Relaxed structures: In0.1875Al0.375Ga0.4375As/In0.5Ga0.5As0.8125P0.1875 on GaAs(001)

Each layer is strained to the substrate's lattice, and an alloy is one quasirandom cell.

Bulk In0.5Ga0.5As0.8125P0.1875, strained in its (001) plane (13 As, 8 Ga, 8 In and 3 P atoms), relaxed in r2SCAN+rVV10:
32
Lattice="7.9917 0 0 0 7.9917 0 0 0 11.9951" pbc="T T T"
Ga 7.954 4.075 0.649
Ga 4.033 4.036 0.706
In 7.921 7.913 0.701
Ga 4.076 7.936 0.755
As 1.982 4.021 2.016
As 6.009 4.114 2.138
As 2.093 7.982 2.133
P 5.903 7.87 2.245
In 5.957 1.988 3.646
In 2.036 2.045 3.684
In 1.988 5.962 3.733
Ga 5.994 6.001 3.687
P 7.867 6 5.11
As 7.982 1.987 5.232
As 4.109 5.904 5.234
As 4.008 2.103 5.364
In 7.945 4.071 6.741
Ga 4.044 4.051 6.806
In 7.943 7.91 6.758
In 4.03 7.953 6.822
As 2.082 4.113 8.241
As 5.912 4.009 8.364
As 1.969 7.87 8.365
As 6.01 7.982 8.483
In 2.031 2.027 9.797
Ga 5.967 2.034 9.808
Ga 1.985 5.956 9.833
Ga 6.011 5.958 9.835
P 7.989 5.896 11.15
As 7.89 2.092 11.262
As 4.006 5.994 11.25
As 4.107 1.983 11.373

A superlattice of the two layers (7 Al, 43 As, 24 Ga, 17 In and 5 P atoms), relaxed in r2SCAN:
96
Lattice="7.9917 0 0 0 7.9917 0 0 0 35.4506" pbc="T T T"
In 7.96 4.063 0.719
In 7.972 7.93 0.733
Ga 4.028 4.021 0.815
Ga 4.011 7.98 0.757
As 2.092 7.972 2.245
As 2.065 4.02 2.266
As 5.927 4.009 2.327
As 5.895 7.986 2.283
Al 2.028 1.99 3.646
Ga 5.95 1.985 3.695
Ga 2.046 6.006 3.689
Ga 5.946 6.013 3.713
As 0.008 1.903 5.028
As 0.005 6.087 5.044
As 3.976 1.999 5.14
As 3.99 5.998 5.172
Al 0.002 0.003 6.558
Al 3.992 0.01 6.567
In 0.006 3.993 6.572
Ga 3.995 3.993 6.565
As 2.008 0.004 7.987
As 5.981 0.005 7.985
As 2.112 3.994 8.089
As 5.886 3.987 8.081
Al 2.05 1.974 9.447
Al 2.046 6.019 9.44
Ga 5.939 6.013 9.445
Al 5.944 1.972 9.454
As 0.004 1.999 10.741
As 0.003 5.994 10.748
As 3.994 1.968 10.948
As 3.988 6.023 10.95
Ga 3.994 3.994 12.349
In 0.007 0.004 12.377
Ga 3.998 0.001 12.415
In 0.013 3.993 12.381
As 2.088 0.014 13.926
As 5.913 0.006 13.909
As 2.118 3.981 13.902
As 5.886 3.991 13.868
Al 2.057 2.003 15.349
Ga 5.938 2.013 15.304
Ga 2.052 5.988 15.297
Ga 5.946 5.98 15.278
As 7.985 5.93 16.618
As 7.971 2.068 16.652
As 4.025 1.977 16.824
As 4.011 6.001 16.763
Ga 7.966 4.014 18.111
Ga 4.018 4.018 18.178
Ga 4.063 7.952 18.238
In 7.931 7.979 18.215
As 1.979 4.015 19.502
As 6.009 4.082 19.593
As 2.1 7.987 19.642
P 5.894 7.89 19.723
In 5.946 1.991 21.146
Ga 5.997 5.992 21.136
In 2.049 2.052 21.184
In 1.98 5.955 21.219
P 7.855 5.993 22.583
As 7.983 1.983 22.714
As 4.116 5.895 22.703
As 4.01 2.101 22.87
In 7.941 4.067 24.222
In 7.938 7.904 24.236
Ga 4.046 4.056 24.296
In 4.028 7.938 24.306
As 2.077 4.114 25.723
As 5.915 4.01 25.849
As 1.964 7.862 25.847
As 6.011 7.979 25.967
In 2.027 2.025 27.276
Ga 5.971 2.033 27.291
Ga 1.98 5.95 27.319
Ga 6.017 5.956 27.321
P 7.987 5.891 28.642
As 4.007 5.993 28.721
As 4.106 1.985 28.848
As 7.889 2.1 28.753
Ga 4.032 4.04 30.175
Ga 7.95 4.079 30.15
Ga 4.078 7.933 30.215
In 7.922 7.915 30.177
As 1.997 4.029 31.5
As 5.986 4.126 31.633
As 2.1 7.979 31.592
P 5.898 7.861 31.711
In 2.064 2.036 33.146
In 5.94 1.978 33.105
In 2.01 5.976 33.209
Ga 5.968 6.018 33.191
As 7.987 1.995 34.648
P 7.88 6.004 34.562
As 4.088 5.98 34.786
As 4.016 2.024 34.859
